Relaxed surfaces of NaAlFeH6 (F-43m)

Miller indices refer to the conventional cell with roughly a = 6.5 Å. A slab's termination, or an adsorbate's site, needn't be the most stable one. Unless it was free, the lattice is the bulk crystal's, which may come from another functional.

A (210) slab (14 Al, 14 Fe, 84 H and 14 Na atoms), relaxed in r2SCAN with the first 48 atoms held:
126
Lattice="8.2125 0 0 -2.7375 12.2425 0 0 0 25.3158" pbc="T T F"
H -0.665 3.97 11.117
H 2.072 10.092 11.117
H 2.034 0.876 11.158
H 6.14 0.927 11.2
Al 2.738 2.449 11.158
H 3.441 4.021 11.158
Fe 4.106 5.509 11.158
H 0.665 7.048 11.2
H 4.772 6.997 11.158
Al 5.475 8.57 11.158
H -2.034 10.143 11.158
Fe -1.369 11.63 11.158
H 4.144 1.819 11.929
Na 1.369 4.897 11.908
H 5.437 4.914 11.887
H -1.331 7.941 11.929
H -0.038 11.035 11.887
Na 4.106 11.018 11.908
H 3.441 5.807 12.616
H -2.034 11.928 12.616
Fe 5.475 1.224 12.658
H 6.14 2.712 12.658
H 2.034 2.763 12.7
Al 6.844 4.285 12.658
H -0.665 5.858 12.658
Fe 0 7.346 12.658
H 0.665 8.833 12.658
H 4.772 8.884 12.7
Al 1.369 10.406 12.658
H 2.072 11.979 12.658
Na 2.738 0.612 13.408
H 6.806 0.629 13.387
H 0.038 3.656 13.428
Na 5.475 6.733 13.408
H 1.331 6.75 13.387
H 2.776 9.777 13.428
H 4.81 1.522 14.116
H -0.665 7.643 14.116
Al 0 0 14.157
H 0.703 1.573 14.157
Fe 1.369 3.061 14.157
H 2.034 4.548 14.157
H 6.14 4.599 14.199
Al 2.738 6.121 14.157
H 3.441 7.694 14.157
Fe 4.106 9.182 14.157
H 0.665 10.721 14.199
H 4.772 10.67 14.157
H 3.192 2.305 7.356
H 5.756 8.38 7.356
H 3.111 0.311 7.925
H 5.908 6.423 7.931
Na 1.231 1.782 8.114
H 1.83 6.57 8.061
Na 3.839 7.448 8.138
H 7.539 0.37 8.164
H 4.773 2.865 8.193
Fe 4.063 1.525 8.338
H 0.548 3.749 8.312
H -0.811 9.097 8.315
H 3.317 9.614 8.305
Fe -1.501 7.718 8.381
Na 5.462 10.399 8.405
H 7.003 4.112 8.613
H 1.523 10.156 8.653
H 5.227 1.019 9.249
H -0.371 7.18 9.334
Al 6.475 5.607 9.399
Al 1.074 11.714 9.355
H 3.268 2.207 9.495
H 5.788 8.264 9.473
Al 6.891 0.699 9.643
H 7.482 2.331 9.618
Al 1.37 6.733 9.592
Fe -0.12 3.847 9.666
H 4.745 5.196 9.716
H 2.018 8.394 9.703
Fe 2.665 9.895 9.669
H -0.682 11.311 9.732
H 3.459 11.262 9.684
H 0.657 5.187 9.791
Na 5.395 3.055 10.305
H 1.274 3.137 10.351
H 2.808 6.117 10.393
Na -0.016 9.169 10.351
H 4.022 9.25 10.406
H -2.665 12.23 10.436
H 2.625 2.489 14.773
H 5.385 8.643 14.772
Na 1.29 8.509 14.859
Na 6.574 2.321 14.989
H 4.265 5.383 15.025
H -1.132 11.599 15.034
H 3.541 0.316 15.38
H 5.72 6.537 15.433
H 5.734 0.31 15.623
H 0.871 3.004 15.644
Al 0.099 4.615 15.594
Fe 5.816 5.03 15.649
H 3.625 9.101 15.629
Al 2.882 10.717 15.612
H 2.321 6.599 15.744
Fe 0.414 11.082 15.692
H 5.197 3.67 15.824
H -0.268 9.719 15.809
H 7.784 0.379 15.86
Al -0.954 7.014 15.934
H 1.391 10.148 16.418
H 6.798 4.2 16.494
Na -2.165 10.171 16.493
Na 3.211 3.722 16.576
H 0.556 7.631 16.642
Fe 6.515 0.135 16.866
Fe 1.363 6.353 16.893
Al 4.175 0.483 16.999
H 6.243 1.633 16.995
H 1.159 4.816 16.997
Na 4.261 7.189 16.994
H -1.697 8.058 16.977
H 5.313 5.26 17.076
H 4.043 10.831 17.076
H 0.011 11.455 17.172
H 2.053 7.603 17.423
H 3.514 1.78 17.671
H 2.543 5.811 17.705
H 2.75 12.168 18.049

A (210) slab (14 Al, 14 Fe, 84 H and 14 Na atoms), relaxed in r2SCAN with the first 48 atoms held:
126
Lattice="6.7055 0 0 0 14.994 0 0 0 25.3574" pbc="T T F"
H 3.353 6.768 11.138
H 0 14.265 11.138
Al 0 2.999 11.179
H 1.723 2.999 11.179
Fe 3.353 2.999 11.179
H 4.983 2.999 11.179
H 0 6.726 11.221
Fe 0 10.496 11.179
H 1.63 10.496 11.179
Al 3.353 10.496 11.179
H 5.076 10.496 11.179
H 3.353 14.223 11.221
Na 5.029 0.75 11.929
H 0 4.54 11.95
H 3.353 4.457 11.908
Na 1.676 8.247 11.929
H 0 11.954 11.908
H 3.353 12.037 11.95
H 3.353 2.27 12.637
H 0 9.767 12.637
H 0 2.228 12.72
Fe 0 5.998 12.679
H 1.63 5.998 12.679
Al 3.353 5.998 12.679
H 5.076 5.998 12.679
H 3.353 9.725 12.72
Al 0 13.495 12.679
H 1.723 13.495 12.679
Fe 3.353 13.495 12.679
H 4.983 13.495 12.679
H 0 0.042 13.449
Na 1.676 3.748 13.428
H 0 7.455 13.408
H 3.353 7.539 13.449
Na 5.029 11.245 13.428
H 3.353 14.952 13.408
H 0 5.269 14.136
H 3.353 12.766 14.136
Fe 0 1.499 14.178
H 1.63 1.499 14.178
Al 3.353 1.499 14.178
H 5.076 1.499 14.178
H 3.353 5.227 14.22
Al 0 8.996 14.178
H 1.723 8.996 14.178
Fe 3.353 8.996 14.178
H 4.983 8.996 14.178
H 0 12.724 14.22
Na 1.822 7.232 7.327
H 0.187 3.319 7.505
H 4.997 11.666 7.741
H 0.738 12.064 7.681
H 1.878 4.334 7.934
H 3.337 0.499 8.087
H 6.681 8.169 8.135
H 5.57 4.405 8.218
H 3.444 8.11 8.324
H 6.587 14.347 8.274
Na 1.664 1.927 8.399
Fe 0.371 4.555 8.366
H 6.474 0.85 8.477
Fe 3.886 12.463 8.569
Na 5.009 9.678 8.697
Al 6.291 12.602 8.714
H 3.535 6.09 8.803
H 2.68 13.345 8.936
H 6.672 5.945 8.978
H 3.372 11.253 9.515
H 0.121 3.636 9.557
Al 2.355 4.962 9.562
Al 3.43 14.827 9.572
H 3.482 3.579 9.696
Fe 3.327 7.361 9.692
Al 6.693 7.517 9.664
H 1.75 7.55 9.678
H 4.735 12.987 9.665
Fe 6.6 14.941 9.662
H 1.523 14.954 9.677
H 5.065 0.302 9.803
H 4.944 7.412 9.753
H 0.032 11.227 9.751
Na 5.116 5.18 10.317
H 0.069 1.436 10.417
H 3.358 8.9 10.375
H 6.676 9.04 10.446
H 3.294 1.574 10.458
Na 1.687 12.722 10.56
Na 1.687 14.267 14.797
H 6.676 2.955 14.912
H 3.294 10.421 14.899
H 0.069 10.559 14.941
H 3.358 3.095 14.983
Na 5.116 6.815 15.04
H 0.032 0.769 15.606
H 4.944 4.583 15.604
H 5.065 11.693 15.554
H 1.75 4.445 15.679
Al 6.693 4.478 15.693
Fe 3.327 4.634 15.665
H 3.482 8.416 15.662
H 1.523 12.035 15.681
Fe 6.6 12.048 15.695
H 4.735 14.002 15.692
H 3.372 0.742 15.842
Al 2.355 7.033 15.795
H 0.121 8.359 15.8
Al 3.43 12.162 15.786
H 6.672 6.05 16.38
H 2.68 13.644 16.421
H 3.535 5.905 16.554
Al 6.291 14.387 16.643
Na 5.009 2.317 16.66
Fe 3.886 14.527 16.788
H 6.474 11.145 16.881
H 3.444 3.885 17.033
Fe 0.371 7.441 16.991
Na 1.664 10.068 16.958
H 5.57 7.59 17.139
H 6.587 12.642 17.083
H 6.681 3.826 17.222
H 3.337 11.496 17.27
H 1.878 7.661 17.424
H 4.997 0.329 17.616
H 0.738 14.925 17.676
H 0.187 8.676 17.852
Na 1.822 4.763 18.031

A (210) slab (7 Al, 7 Fe, 42 H and 7 Na atoms), relaxed in r2SCAN with the first 27 atoms held:
63
Lattice="6.7055 0 0 -3.3528 7.497 0 0 0 26.003" pbc="T T F"
H 0 1.541 11.138
H 3.353 1.458 11.096
Na 1.676 5.248 11.117
H 0 6.768 11.825
Fe 0 2.999 11.867
H 1.63 2.999 11.867
Al 3.353 2.999 11.867
H 5.076 2.999 11.867
H 3.353 6.726 11.908
Na 1.676 0.75 12.616
H 0 4.457 12.595
H 3.353 4.54 12.637
H 0 2.27 13.324
H 3.353 2.228 13.408
H -1.723 5.998 13.366
Al 0 5.998 13.366
H 1.723 5.998 13.366
Fe 3.353 5.998 13.366
H 3.353 0.042 14.136
Na -1.676 3.748 14.116
H 3.353 7.455 14.095
H 3.353 5.269 14.824
Al 0 1.499 14.865
H 1.723 1.499 14.865
Fe 3.353 1.499 14.865
H 4.983 1.499 14.865
H 0 5.227 14.907
H 4.109 5.587 7.705
Na 1.681 0.076 7.837
H 3.633 3.614 8.008
H 0.541 4.465 8.259
H -1.757 3.957 8.402
H -0.074 0.811 8.851
H 3.353 0.683 8.995
Fe 3.827 4.747 8.957
Na 4.903 2.103 9.362
Al -0.58 4.966 9.351
H 0.47 6.318 9.475
H 3.12 5.993 9.708
Al -0.01 0.043 10.304
H 3.342 3.752 10.263
H 1.722 0.009 10.371
H 0.044 3.722 10.439
Fe -0.023 7.451 10.362
H 4.926 0.09 10.525
Na 1.695 6.83 15.377
H 0.052 3.112 15.638
H 3.392 2.935 15.715
H -2.454 6.749 15.964
H 3.511 0.789 16.34
H -1.56 4.315 16.424
Fe 0.032 4.601 16.389
Al 3.498 4.942 16.428
H 1.747 4.5 16.502
H -0.092 0.941 16.612
Al -0.781 6.836 16.636
H 2.426 6.438 17.143
Na 1.66 2.382 17.252
Fe -2.928 7.064 17.346
H 0.177 5.654 17.525
H 0.005 3.824 17.701
H 1.762 0.205 17.981
H 4.09 5.721 18.095

A (221) slab (10 Al, 10 Fe, 60 H and 10 Na atoms), relaxed in r2SCAN with the first 33 atoms held:
90
Lattice="4.7415 0 0 0 14.2245 0 0 0 27.0824" pbc="T T F"
Al 0 4.742 11.849
H 1.152 8.287 11.818
H 3.589 8.287 11.818
Fe 2.371 11.854 11.849
H 1.152 1.196 11.88
H 3.589 1.196 11.88
H 0 3.117 12.424
Na 0 10.273 12.408
H 2.371 10.317 12.393
H 1.218 12.238 12.936
H 3.523 12.238 12.936
Fe 0 1.581 12.967
H 1.218 5.148 12.998
H 3.523 5.148 12.998
Al 2.371 8.693 12.967
H 0 0.044 13.51
Na 2.371 0 13.526
H 2.371 7.068 13.541
H 1.152 1.965 14.053
H 3.589 1.965 14.053
Fe 2.371 5.532 14.084
H 1.152 9.099 14.116
H 3.589 9.099 14.116
Al 0 12.644 14.084
Na 0 3.951 14.643
H 2.371 3.995 14.628
H 0 11.02 14.659
Al 2.371 2.371 15.202
H 1.218 5.916 15.171
H 3.523 5.916 15.171
Fe 0 9.483 15.202
H 1.218 13.05 15.233
H 3.523 13.05 15.233
H 0 13.966 7.33
H 1.031 12.548 7.729
H 3.71 12.548 7.729
Fe 0 13.239 8.635
H 1.037 0.15 8.827
H 3.704 0.15 8.827
H 2.371 4.251 9.024
Al 2.371 13.136 9.1
H 0 11.828 9.166
H 1.258 3.167 9.262
H 3.484 3.167 9.262
H 2.371 2.106 9.451
H 0.955 7.668 9.561
H 3.787 7.668 9.561
Na 2.371 9.367 9.718
Na 0 1.659 10.109
Fe 2.371 3.385 10.193
H 0 9.408 10.233
Na 2.371 6.262 10.33
H 1.254 4.39 10.739
H 3.487 4.39 10.739
Fe 0 7.932 10.724
H 1.319 11.26 10.895
H 3.423 11.26 10.895
Al 0 12.621 10.852
H 0 6.319 11.136
H 2.371 13.287 11.238
Na 2.371 7.783 15.497
H 0 7.912 15.475
Al 0 6.453 16.314
Fe 2.371 14.054 16.293
H 1.139 9.769 16.399
H 3.602 9.769 16.399
Al 0 0.634 16.536
H 1.189 3.275 16.5
H 3.552 3.275 16.5
H 2.371 1.284 16.626
Na 0 11.789 17.051
H 0 4.981 17.294
H 1.132 7.252 17.406
H 3.61 7.252 17.406
Al 2.371 9.447 17.535
H 1.332 13.763 17.468
H 3.41 13.763 17.468
Fe 0 3.444 17.573
Al 2.371 4.525 17.651
H 0 1.852 17.933
H 2.371 10.849 18.338
Fe 2.371 7.026 18.357
Na 2.371 1.491 18.68
H 1.112 3.593 18.722
H 3.629 3.593 18.722
H 2.371 8.436 18.939
H 2.371 5.644 19.031
Na 0 5.67 19.5
H 1.382 7.228 19.479
H 3.36 7.228 19.479

A (331) slab (7 Al, 7 Fe, 42 H and 7 Na atoms), relaxed in r2SCAN with the first 26 atoms held:
63
Lattice="4.7415 0 0 2.3708 10.3339 0 0 0 26.2935" pbc="T T F"
H 1.218 4.072 11.192
H 3.523 4.072 11.192
H 4.742 9.201 11.235
Fe 4.742 7.614 11.608
H 1.152 0.823 12.025
H 3.589 0.823 12.025
Na 2.371 5.983 11.993
H 4.742 6.028 11.982
Al 4.742 4.351 12.378
H 3.589 7.879 12.73
H 5.894 7.879 12.73
H 4.742 2.674 12.773
Fe 4.742 1.088 13.147
H 2.371 9.835 13.521
Na 4.742 9.79 13.531
H 1.218 4.631 13.563
H 3.523 4.631 13.563
Al 2.371 8.158 13.916
H 1.152 1.352 14.268
H 3.589 1.352 14.268
H 2.371 6.481 14.311
Fe 2.371 4.895 14.685
H 2.371 3.309 15.059
Na 4.742 3.263 15.07
H 3.589 8.438 15.102
H 5.894 8.438 15.102
H 3.28 10.035 7.711
H 6.203 10.035 7.711
H 4.742 1.114 8.194
Na 4.742 8.593 8.271
H 2.371 3.517 8.621
H 2.371 8.569 8.694
Fe 2.371 10.124 8.895
H 1.265 3.678 9.028
H 3.477 3.678 9.028
H 1.26 0.54 9.41
H 3.481 0.54 9.41
Fe 2.371 3.809 10.071
Na 4.742 2.264 10.215
H 2.371 2.307 10.46
H 3.656 7.225 10.495
H 5.827 7.225 10.495
Al 2.371 8.523 10.512
Al 2.371 0.518 10.731
Al 2.371 1.64 15.521
H 1.223 5.03 15.967
H 3.519 5.03 15.967
Fe 4.742 9.143 16.175
H 2.371 0.25 16.546
Al 2.371 10.118 16.598
H 1.24 2.355 16.722
H 3.501 2.355 16.722
Na 2.371 6.941 16.846
Al 4.742 4.619 17.18
H 3.675 8.897 17.341
H 5.808 8.897 17.341
Fe 4.742 2.169 17.709
H 4.742 6.002 18.013
H 4.742 0.654 18.129
H 4.742 3.467 18.499
Na 2.371 0.604 18.698
H 1.004 2.203 18.84
H 3.738 2.203 18.84

A (110) slab (10 Al, 10 Fe, 60 H and 10 Na atoms), relaxed in r2SCAN with the first 26 atoms held:
90
Lattice="4.7415 0 0 0 13.411 0 0 0 26.6738" pbc="T T F"
H 1.152 0 12.152
H 3.589 0 12.152
H 1.218 3.353 12.217
H 3.523 3.353 12.217
H 1.152 6.706 12.152
H 3.589 6.706 12.152
H 1.218 10.058 12.217
H 3.523 10.058 12.217
Al 2.371 0 13.37
Na 0 1.676 13.37
H 2.371 1.723 13.37
Fe 2.371 3.353 13.37
H 2.371 4.983 13.37
Al 2.371 6.706 13.37
Na 0 8.382 13.37
H 2.371 8.428 13.37
Fe 2.371 10.058 13.37
H 2.371 11.688 13.37
H 1.218 3.353 14.522
H 3.523 3.353 14.522
H 1.218 10.058 14.522
H 3.523 10.058 14.522
H 1.152 0 14.588
H 3.589 0 14.588
H 1.152 6.706 14.588
H 3.589 6.706 14.588
H 1.09 12.064 6.451
H 3.652 12.064 6.451
Al 2.371 11.384 7.106
H 1.315 9.875 7.617
H 3.426 9.875 7.617
H 2.371 2.436 7.968
Na 0 13.38 8.003
H 2.371 0.354 8.218
H 1.289 1.913 8.177
H 3.452 1.913 8.177
Na 0 8.212 8.222
H 2.371 8.248 8.442
Fe 2.371 9.782 8.752
H 2.371 11.362 8.833
Fe 2.371 1.559 9.145
H 1.353 2.885 9.804
H 3.389 2.885 9.804
H 1.065 6.691 9.775
H 3.677 6.691 9.775
H 1.188 9.784 9.793
H 3.554 9.784 9.793
H 1.208 0.505 9.908
H 3.533 0.505 9.908
Al 2.371 7.872 10.234
H 0 11.876 10.653
Na 2.371 12.104 10.75
Na 2.371 4.797 10.817
H 0 5.222 10.848
Al 0 3.04 10.887
Fe 0 6.844 10.94
Fe 0 0.162 11.009
H 0 8.412 11.106
Al 0 10.194 11.053
H 0 1.565 11.495
H 0 1.634 15.621
H 0 8.3 15.627
Fe 0 0.087 15.741
Al 0 3.333 15.746
Na 2.371 4.947 15.749
H 0 5.116 15.747
H 0 11.866 15.698
Fe 0 6.747 15.767
Na 2.371 11.67 15.797
Al 0 9.999 15.901
Al 2.371 1.088 16.602
Al 2.371 7.818 16.594
H 1.078 6.588 16.935
H 3.664 6.588 16.935
H 1.042 13.327 16.923
H 3.7 13.327 16.923
H 1.116 3.344 17.085
H 3.626 3.344 17.085
H 1.125 10.387 17.141
H 3.617 10.387 17.141
Fe 2.371 9.755 17.816
Fe 2.371 2.965 17.937
H 2.371 11.218 18.164
H 2.371 1.49 18.348
H 2.371 8.282 18.351
Na 0 8.366 18.726
H 1.45 9.924 18.987
H 3.292 9.924 18.987
Na 0 2.152 19.17
H 2.371 3.035 19.521

A (110) slab (10 Al, 10 Fe, 60 H and 10 Na atoms), relaxed in r2SCAN with the first 26 atoms held:
90
Lattice="4.7415 0 0 0 13.411 0 0 0 26.6738" pbc="T T F"
H 1.152 0 12.152
H 3.589 0 12.152
H 1.218 3.353 12.217
H 3.523 3.353 12.217
H 1.152 6.706 12.152
H 3.589 6.706 12.152
H 1.218 10.058 12.217
H 3.523 10.058 12.217
Al 2.371 0 13.37
Na 0 1.676 13.37
H 2.371 1.723 13.37
Fe 2.371 3.353 13.37
H 2.371 4.983 13.37
Al 2.371 6.706 13.37
Na 0 8.382 13.37
H 2.371 8.428 13.37
Fe 2.371 10.058 13.37
H 2.371 11.688 13.37
H 1.218 3.353 14.522
H 3.523 3.353 14.522
H 1.218 10.058 14.522
H 3.523 10.058 14.522
H 1.152 0 14.588
H 3.589 0 14.588
H 1.152 6.706 14.588
H 3.589 6.706 14.588
H 1.092 12.06 6.45
H 3.649 12.06 6.45
Al 2.371 11.371 7.101
H 1.314 9.868 7.614
H 3.428 9.868 7.614
H 2.371 2.468 7.981
Na 0 13.366 8.012
H 2.371 0.384 8.219
H 1.293 1.916 8.175
H 3.449 1.916 8.175
Na 0 8.207 8.228
H 2.371 8.243 8.442
Fe 2.371 9.776 8.749
H 2.371 11.36 8.829
Fe 2.371 1.581 9.151
H 1.347 2.887 9.804
H 3.394 2.887 9.804
H 1.07 6.686 9.782
H 3.671 6.686 9.782
H 1.185 9.783 9.79
H 3.556 9.783 9.79
H 1.215 0.517 9.907
H 3.526 0.517 9.907
Al 2.371 7.876 10.238
H 0 11.882 10.647
Na 2.371 4.8 10.817
Na 2.371 12.101 10.75
Al 0 3.053 10.899
H 0 5.205 10.852
Fe 0 6.835 10.945
Fe 0 0.167 11.008
H 0 8.407 11.102
Al 0 10.197 11.053
H 0 1.572 11.493
H 0 1.632 15.622
H 0 8.301 15.624
Fe 0 0.081 15.741
H 0 5.117 15.74
H 0 11.861 15.693
Al 0 3.327 15.752
Na 2.371 4.946 15.754
Fe 0 6.748 15.762
Na 2.371 11.67 15.796
Al 0 10.002 15.9
Al 2.371 1.078 16.623
Al 2.371 7.818 16.597
H 1.077 6.587 16.931
H 3.664 6.587 16.931
H 1.042 13.318 16.922
H 3.7 13.318 16.922
H 1.123 3.372 17.081
H 3.619 3.372 17.081
H 1.126 10.386 17.142
H 3.616 10.386 17.142
Fe 2.371 9.753 17.818
Fe 2.371 2.971 17.933
H 2.371 11.215 18.167
H 2.371 1.496 18.364
H 2.371 8.28 18.354
Na 0 8.363 18.73
H 1.45 9.922 18.989
H 3.292 9.922 18.989
Na 0 2.264 19.225
H 2.371 3.099 19.519
